Relaxed structures from a DFT study of tricarbonyl(1,3-cyclohexadiene)ruthenium adsorbed on dried amorphous SiO2, with strained, exposed Si and 1.4 free OH per nm²

They can include metastable forms and reference structures, such as a clean host or a free molecule. Learned potentials proposed many of the starting structures, and made any amorphous part.

A slab (C9H16O61RuSi29), relaxed in r2SCAN+rVV10 with the first 34 atoms held:
116
Lattice="12.0481 0 0 -0.1842 12.0409 0 0 0 31" pbc="T T F"
H 6.495 8.504 5
H 1.397 2.37 5.221
H 5.891 4.253 5.189
H 11.44 11.547 5.236
O 0.269 11.591 5.618
O 0.771 2.226 5.933
O 8.161 3.645 6.092
H 10.633 4.226 6.212
Si 6.606 3.958 6.436
Si 6.571 8.685 6.449
Si 0.771 0.764 6.654
O 7.192 10.182 6.744
H 2.94 4.14 6.884
Si 9.444 3.98 7.027
O 5.941 2.668 7.147
O 7.549 7.546 7.092
O 5.076 8.57 7.086
O 2.237 0.405 7.21
O 6.488 5.182 7.481
O 9.145 0.083 7.704
O 11.695 0.874 7.784
O 9.067 5.368 7.81
O 3.884 10.753 7.875
O 9.703 2.679 7.951
Si 7.654 6.183 7.968
Si 7.948 10.878 8
Si 3.326 0.06 8.346
Si 10.2 1.178 8.301
Si 4.285 9.267 8.312
O 8.806 9.659 8.647
O 2.967 8.441 8.835
O 6.863 11.426 9.101
O 5.329 9.28 9.562
O 2.308 11.819 9.685
Si 2.977 4.296 8.355
O 3.059 5.888 8.526
Si 5.341 2.508 8.634
O 4.483 1.144 8.654
O 4.334 3.7 9.005
O 1.745 3.643 9.209
O 6.592 2.651 9.649
O 7.395 6.406 9.55
Si 2.86 7.043 9.61
O 10.47 1.081 9.869
O 1.409 6.802 10.295
Si 9.112 9.524 10.278
O 9.173 3.248 10.547
O 4.096 7.121 10.668
O 10.526 10.171 10.727
Si 7.078 11.624 10.679
O 8.121 0.94 10.844
Si 7.737 2.518 10.757
Si 1.374 3.324 10.767
O 9.017 7.993 10.785
Si 10.46 2.3 10.924
O 11.817 3.157 10.887
Si 7.74 7.006 11.015
Si 5.053 8.417 10.954
O 7.957 10.338 11.083
Si 2.034 0.295 11.161
O 2.108 1.937 11.229
O 6.454 7.867 11.519
O 0.316 11.925 11.498
O 5.803 11.925 11.645
O 1.789 4.627 11.688
Si 1.208 6.167 11.779
O 4.311 9.384 12.009
Si 11.343 10.764 12.006
O 8.056 5.876 12.133
O 7.216 2.955 12.196
O 2.832 11.635 12.25
O 10.216 1.591 12.335
O 11.739 6.111 12.354
O 0.245 9.564 12.537
O 1.939 7.302 12.713
Si 3.615 10.433 13.022
Si 9.348 0.522 13.238
O 10.276 11.331 13.151
Si 6.283 0.067 13.275
O 7.714 11.712 13.312
Si 1.198 8.589 13.421
H 3.693 1.865 13.706
Si 7.547 2.646 13.758
H 1.584 3.235 13.84
Si 8.247 5.712 13.759
Si 11.377 6.381 13.936
O 2.473 9.566 13.875
O 4.869 11.164 13.858
O 6.269 1.561 13.996
O 9.769 6.213 14.097
O 8.829 1.743 14.253
O 7.84 4.175 14.272
O 4.523 5.454 14.432
O 0.061 7.822 14.363
H 0.173 1.189 14.596
C 3.028 1.81 14.558
C 1.806 2.549 14.648
H 6.359 6.535 14.587
O 7.299 6.738 14.567
O 0.048 5.205 14.785
C 4.055 4.628 15.086
C 0.606 1.907 15.306
H 11.887 2.663 15.476
C 3.396 1.121 15.741
H 0.229 5.345 15.718
H 4.351 0.621 15.825
Ru 3.277 3.269 16.169
H 0.708 0.144 16.584
C 1.002 1.201 16.61
C 2.495 1.284 16.842
C 2.002 4.314 17.105
C 4.755 3.295 17.395
H 0.479 1.641 17.462
O 1.155 4.922 17.594
H 2.84 0.91 17.801
O 5.626 3.283 18.137

A slab (C9H16O61RuSi29), relaxed in r2SCAN+rVV10 with the first 34 atoms held:
116
Lattice="12.0481 0 0 -0.1842 12.0409 0 0 0 31" pbc="T T F"
H 6.495 8.504 5
H 1.397 2.37 5.221
H 5.891 4.253 5.189
H 11.44 11.547 5.236
O 0.269 11.591 5.618
O 0.771 2.226 5.933
O 8.161 3.645 6.092
H 10.633 4.226 6.212
Si 6.606 3.958 6.436
Si 6.571 8.685 6.449
Si 0.771 0.764 6.654
O 7.192 10.182 6.744
H 2.94 4.14 6.884
Si 9.444 3.98 7.027
O 5.941 2.668 7.147
O 7.549 7.546 7.092
O 5.076 8.57 7.086
O 2.237 0.405 7.21
O 6.488 5.182 7.481
O 9.145 0.083 7.704
O 11.695 0.874 7.784
O 9.067 5.368 7.81
O 3.884 10.753 7.875
O 9.703 2.679 7.951
Si 7.654 6.183 7.968
Si 7.948 10.878 8
Si 3.326 0.06 8.346
Si 10.2 1.178 8.301
Si 4.285 9.267 8.312
O 8.806 9.659 8.647
O 2.967 8.441 8.835
O 6.863 11.426 9.101
O 5.329 9.28 9.562
O 2.308 11.819 9.685
Si 2.977 4.298 8.355
O 3.063 5.889 8.524
Si 5.34 2.507 8.634
O 4.483 1.143 8.653
O 4.332 3.699 9.005
O 1.743 3.648 9.208
O 6.591 2.649 9.649
O 7.397 6.404 9.552
Si 2.86 7.043 9.609
O 10.47 1.082 9.869
O 1.407 6.8 10.289
Si 9.113 9.524 10.277
O 9.17 3.249 10.546
O 4.096 7.12 10.667
O 10.528 10.17 10.721
Si 7.078 11.623 10.679
O 8.122 0.939 10.845
Si 7.736 2.516 10.756
Si 1.373 3.328 10.766
O 9.017 7.994 10.787
Si 10.459 2.301 10.922
O 11.815 3.16 10.89
Si 7.739 7.006 11.017
Si 5.051 8.418 10.954
O 7.959 10.338 11.083
Si 2.034 0.298 11.161
O 2.107 1.94 11.225
O 6.453 7.867 11.518
O 0.314 11.93 11.495
O 5.802 11.925 11.643
O 1.785 4.631 11.687
Si 1.205 6.173 11.776
O 4.308 9.386 12.005
Si 11.345 10.765 11.999
O 8.058 5.881 12.142
O 7.214 2.952 12.196
O 10.214 1.597 12.336
O 2.832 11.64 12.251
O 11.74 6.121 12.36
O 0.249 9.569 12.533
O 1.944 7.309 12.702
Si 3.613 10.434 13.021
O 10.272 11.33 13.14
Si 9.344 0.52 13.231
Si 6.278 0.064 13.274
O 7.711 11.712 13.31
Si 1.201 8.591 13.416
H 3.724 2.005 13.759
Si 7.539 2.639 13.758
H 1.557 3.268 13.828
Si 8.248 5.7 13.766
O 2.472 9.57 13.873
O 4.869 11.16 13.857
O 6.263 1.558 13.996
Si 11.389 6.383 13.954
O 9.785 6.151 14.107
H 0.194 1.095 14.264
O 8.828 1.741 14.251
O 7.831 4.165 14.276
O 0.067 7.823 14.353
C 2.997 1.848 14.546
C 1.737 2.528 14.6
O 7.312 6.728 14.582
H 6.388 6.493 14.709
O 0.113 5.323 14.903
O 4.364 5.525 14.911
C 0.523 1.758 15.075
H 11.766 4.464 15.062
H 11.728 2.432 15.257
C 3.843 4.642 15.436
C 3.299 1.065 15.687
H 4.267 0.598 15.808
H 0.421 11.93 16.188
C 0.841 0.949 16.341
Ru 3.032 3.15 16.301
C 2.301 1.082 16.714
H 0.222 1.281 17.177
C 1.653 4.021 17.303
C 4.393 3.115 17.646
H 2.579 0.628 17.66
O 0.78 4.472 17.889
O 5.2 3.055 18.456

A slab (C9H16O61RuSi29), relaxed in r2SCAN+rVV10 with the first 34 atoms held:
116
Lattice="12.0481 0 0 -0.1842 12.0409 0 0 0 31" pbc="T T F"
H 6.495 8.504 5
H 1.397 2.37 5.221
H 5.891 4.253 5.189
H 11.44 11.547 5.236
O 0.269 11.591 5.618
O 0.771 2.226 5.933
O 8.161 3.645 6.092
H 10.633 4.226 6.212
Si 6.606 3.958 6.436
Si 6.571 8.685 6.449
Si 0.771 0.764 6.654
O 7.192 10.182 6.744
H 2.94 4.14 6.884
Si 9.444 3.98 7.027
O 5.941 2.668 7.147
O 7.549 7.546 7.092
O 5.076 8.57 7.086
O 2.237 0.405 7.21
O 6.488 5.182 7.481
O 9.145 0.083 7.704
O 11.695 0.874 7.784
O 9.067 5.368 7.81
O 3.884 10.753 7.875
O 9.703 2.679 7.951
Si 7.654 6.183 7.968
Si 7.948 10.878 8
Si 3.326 0.06 8.346
Si 10.2 1.178 8.301
Si 4.285 9.267 8.312
O 8.806 9.659 8.647
O 2.967 8.441 8.835
O 6.863 11.426 9.101
O 5.329 9.28 9.562
O 2.308 11.819 9.685
Si 2.979 4.296 8.358
O 3.06 5.888 8.527
Si 5.343 2.508 8.637
O 4.483 1.144 8.653
O 4.337 3.701 9.003
O 1.75 3.644 9.22
O 7.38 6.414 9.545
Si 2.865 7.043 9.612
O 6.592 2.649 9.654
O 10.47 1.073 9.868
O 1.416 6.798 10.302
Si 9.118 9.525 10.274
O 9.175 3.242 10.546
O 4.102 7.127 10.666
O 10.535 10.159 10.728
Si 7.079 11.622 10.68
O 8.122 0.937 10.846
Si 7.737 2.516 10.762
Si 1.373 3.321 10.775
O 9.016 7.993 10.778
Si 10.459 2.291 10.923
O 11.814 3.15 10.888
Si 7.733 7.013 11.002
Si 5.052 8.423 10.957
O 7.966 10.339 11.082
Si 2.039 0.292 11.166
O 2.101 1.933 11.243
O 6.461 7.884 11.529
O 0.324 11.907 11.501
O 5.807 11.917 11.65
O 1.772 4.621 11.705
Si 1.213 6.167 11.787
O 4.316 9.388 12.016
Si 11.352 10.749 12.01
O 8.055 5.886 12.116
O 7.237 2.95 12.207
O 10.219 1.579 12.335
O 2.839 11.642 12.26
O 11.742 6.13 12.366
O 0.243 9.544 12.551
O 1.957 7.296 12.718
O 4.82 4.902 12.813
Si 3.62 10.437 13.03
Si 9.351 0.505 13.238
O 10.28 11.316 13.151
Si 6.285 0.067 13.281
O 7.717 11.696 13.316
Si 1.214 8.579 13.43
Si 8.227 5.7 13.735
Si 7.567 2.636 13.768
C 4.509 4.656 13.89
Si 11.355 6.4 13.945
O 2.479 9.566 13.877
O 4.872 11.165 13.868
O 6.29 1.555 13.996
H 3.544 1.795 14.133
O 9.739 6.254 14.073
O 8.848 1.724 14.262
O 7.921 4.164 14.257
H 1.611 3.378 14.361
H 7.077 7.515 14.378
O 0.091 7.797 14.377
O 7.146 6.576 14.56
O -0.054 5.26 14.91
C 3.298 2.154 15.128
H 11.442 4.491 15.075
C 2.201 3.071 15.216
Ru 4.037 4.178 15.678
H 2.884 0.319 16.153
H 4.57 0.783 16.155
C 4.085 6.022 16.208
C 3.558 1.179 16.255
C 5.713 3.598 16.351
C 2.05 3.702 16.477
O 4.127 7.129 16.503
H 1.347 4.511 16.615
O 6.67 3.146 16.8
C 3.005 3.315 17.466
C 3.371 1.855 17.622
H 2.581 1.354 18.194
H 4.28 1.77 18.221
H 3.016 3.901 18.38

A slab (C9H16O61RuSi29), relaxed in r2SCAN+rVV10 with the first 34 atoms held:
116
Lattice="12.0481 0 0 -0.1842 12.0409 0 0 0 31" pbc="T T F"
H 6.495 8.504 5
H 1.397 2.37 5.221
H 5.891 4.253 5.189
H 11.44 11.547 5.236
O 0.269 11.591 5.618
O 0.771 2.226 5.933
O 8.161 3.645 6.092
H 10.633 4.226 6.212
Si 6.606 3.958 6.436
Si 6.571 8.685 6.449
Si 0.771 0.764 6.654
O 7.192 10.182 6.744
H 2.94 4.14 6.884
Si 9.444 3.98 7.027
O 5.941 2.668 7.147
O 7.549 7.546 7.092
O 5.076 8.57 7.086
O 2.237 0.405 7.21
O 6.488 5.182 7.481
O 9.145 0.083 7.704
O 11.695 0.874 7.784
O 9.067 5.368 7.81
O 3.884 10.753 7.875
O 9.703 2.679 7.951
Si 7.654 6.183 7.968
Si 7.948 10.878 8
Si 3.326 0.06 8.346
Si 10.2 1.178 8.301
Si 4.285 9.267 8.312
O 8.806 9.659 8.647
O 2.967 8.441 8.835
O 6.863 11.426 9.101
O 5.329 9.28 9.562
O 2.308 11.819 9.685
Si 2.981 4.295 8.356
O 3.072 5.888 8.524
Si 5.343 2.505 8.635
O 4.484 1.142 8.652
O 4.337 3.697 9.006
O 1.747 3.645 9.209
O 6.598 2.641 9.644
O 7.394 6.404 9.553
Si 2.864 7.041 9.607
O 10.464 1.077 9.87
O 1.41 6.794 10.283
Si 9.112 9.524 10.273
O 9.175 3.243 10.549
O 4.098 7.125 10.669
O 10.535 10.16 10.704
Si 7.073 11.622 10.682
Si 7.737 2.517 10.759
Si 1.375 3.325 10.768
O 9.017 7.995 10.785
O 8.118 0.938 10.863
Si 10.462 2.295 10.928
O 11.816 3.155 10.884
Si 7.739 7.007 11.014
Si 5.052 8.422 10.956
O 7.962 10.34 11.084
Si 2.031 0.298 11.158
O 2.103 1.936 11.226
O 6.458 7.875 11.523
O 0.31 11.924 11.484
O 5.795 11.921 11.646
O 1.79 4.626 11.685
Si 1.213 6.165 11.771
O 4.316 9.394 12.01
Si 11.34 10.759 11.984
O 8.066 5.896 12.147
O 7.215 2.972 12.191
O 10.223 1.59 12.342
O 2.823 11.642 12.255
O 11.752 6.117 12.364
O 0.245 9.567 12.53
O 1.952 7.308 12.69
Si 3.612 10.441 13.021
O 10.254 11.316 13.114
Si 9.334 0.514 13.228
Si 6.264 0.08 13.28
O 7.695 11.708 13.319
Si 1.204 8.585 13.402
Si 7.536 2.65 13.752
Si 8.253 5.696 13.768
O 2.473 9.562 13.866
O 4.852 11.176 13.867
O 6.254 1.577 13.988
Si 11.399 6.372 13.955
H 2.63 1.886 14.085
O 9.787 6.18 14.107
H 0.653 0.228 14.192
O 8.816 1.739 14.24
H 1.075 2.682 14.203
O 7.846 4.172 14.274
O 0.082 7.816 14.35
O 7.225 6.625 14.601
H 7.359 7.574 14.587
C 1.774 2.046 14.752
O 0.077 5.273 14.893
C 1.121 0.711 15.044
H 11.556 4.614 15.305
H 1.552 10.805 15.921
C 2.224 2.732 16.049
H 3.308 2.897 16.037
C 1.516 11.881 16.025
H 1.767 3.718 16.141
O 9.678 10.813 16.12
O 10.494 3.375 16.311
C 10.497 11.551 16.439
C 11.018 2.377 16.548
Ru 11.998 0.808 16.938
C 2.106 0.478 17.22
C 1.878 1.891 17.26
H 2.271 11.948 18.072
H 2.025 2.374 18.221
C 11.562 0.664 18.8
O 11.324 0.607 19.918

A slab (C9H16O61RuSi29), relaxed in r2SCAN+rVV10 with the first 34 atoms held:
116
Lattice="12.0481 0 0 -0.1842 12.0409 0 0 0 31" pbc="T T F"
H 6.495 8.504 5
H 1.397 2.37 5.221
H 5.891 4.253 5.189
H 11.44 11.547 5.236
O 0.269 11.591 5.618
O 0.771 2.226 5.933
O 8.161 3.645 6.092
H 10.633 4.226 6.212
Si 6.606 3.958 6.436
Si 6.571 8.685 6.449
Si 0.771 0.764 6.654
O 7.192 10.182 6.744
H 2.94 4.14 6.884
Si 9.444 3.98 7.027
O 5.941 2.668 7.147
O 7.549 7.546 7.092
O 5.076 8.57 7.086
O 2.237 0.405 7.21
O 6.488 5.182 7.481
O 9.145 0.083 7.704
O 11.695 0.874 7.784
O 9.067 5.368 7.81
O 3.884 10.753 7.875
O 9.703 2.679 7.951
Si 7.654 6.183 7.968
Si 7.948 10.878 8
Si 3.326 0.06 8.346
Si 10.2 1.178 8.301
Si 4.285 9.267 8.312
O 8.806 9.659 8.647
O 2.967 8.441 8.835
O 6.863 11.426 9.101
O 5.329 9.28 9.562
O 2.308 11.819 9.685
Si 3.065 4.293 8.366
O 4.473 1.138 8.639
Si 5.375 2.456 8.626
O 3.126 5.885 8.551
O 4.433 3.694 9.029
O 1.835 3.633 9.204
O 6.713 2.34 9.533
O 7.319 6.416 9.529
Si 2.832 7.043 9.615
O 10.4 1.079 9.881
O 1.351 6.778 10.239
Si 9.121 9.46 10.27
O 9.117 3.22 10.599
O 11.778 3.256 10.687
Si 1.352 3.363 10.737
O 4.036 7.14 10.709
O 10.573 10.017 10.703
Si 7.067 11.562 10.701
Si 7.701 2.476 10.773
O 8.955 7.935 10.776
Si 10.482 2.34 10.899
Si 7.636 7 11.002
Si 4.997 8.441 10.954
O 7.99 10.312 11.079
Si 1.995 0.297 11.152
O 8.176 0.881 11.172
O 1.967 1.937 11.229
O 6.399 7.912 11.528
O 0.326 11.778 11.485
O 5.766 11.87 11.601
O 1.75 4.665 11.666
Si 1.099 6.192 11.747
O 4.235 9.457 11.923
O 6.881 3.041 11.999
Si 11.258 10.718 12.017
O 7.824 5.819 12.082
O 2.864 11.759 12.234
O 11.647 5.983 12.343
O 10.382 1.689 12.351
O 1.73 7.424 12.616
O 0.008 9.56 12.85
Si 9.136 0.619 12.918
O 10.043 11.393 12.89
Si 3.604 10.51 12.964
Si 6.195 0.03 13.262
O 7.597 11.706 13.395
H 11.024 2.998 13.466
Si 1.227 8.702 13.501
Si 7.155 2.695 13.575
Si 11.131 5.259 13.729
Si 7.971 5.557 13.696
O 8.572 1.94 13.805
O 11.594 3.721 13.779
O 2.473 9.698 13.801
O 6.001 1.556 13.851
O 9.554 5.395 13.94
O 4.832 11.126 13.861
O 7.2 4.182 14.206
H 4.263 4.24 14.277
H 1.782 3.681 14.352
H 6.552 7.123 14.521
O 7.462 6.804 14.56
O 4.708 7.716 14.55
O 0.669 8.01 14.877
O 11.861 6.004 15.002
C 3.826 7.14 15.045
C 3.727 4.197 15.219
C 0.928 6.713 15.184
C 2.34 3.895 15.253
Ru 2.63 5.979 15.9
H 5.324 4.952 16.433
C 1.726 4.033 16.534
C 4.308 4.569 16.466
H 0.641 3.978 16.552
C 2.587 6.832 17.603
C 3.935 3.811 17.722
H 2.257 2.432 17.845
H 4.512 2.879 17.757
C 2.429 3.512 17.769
H 4.24 4.391 18.595
O 2.585 7.311 18.644
H 1.976 3.957 18.656
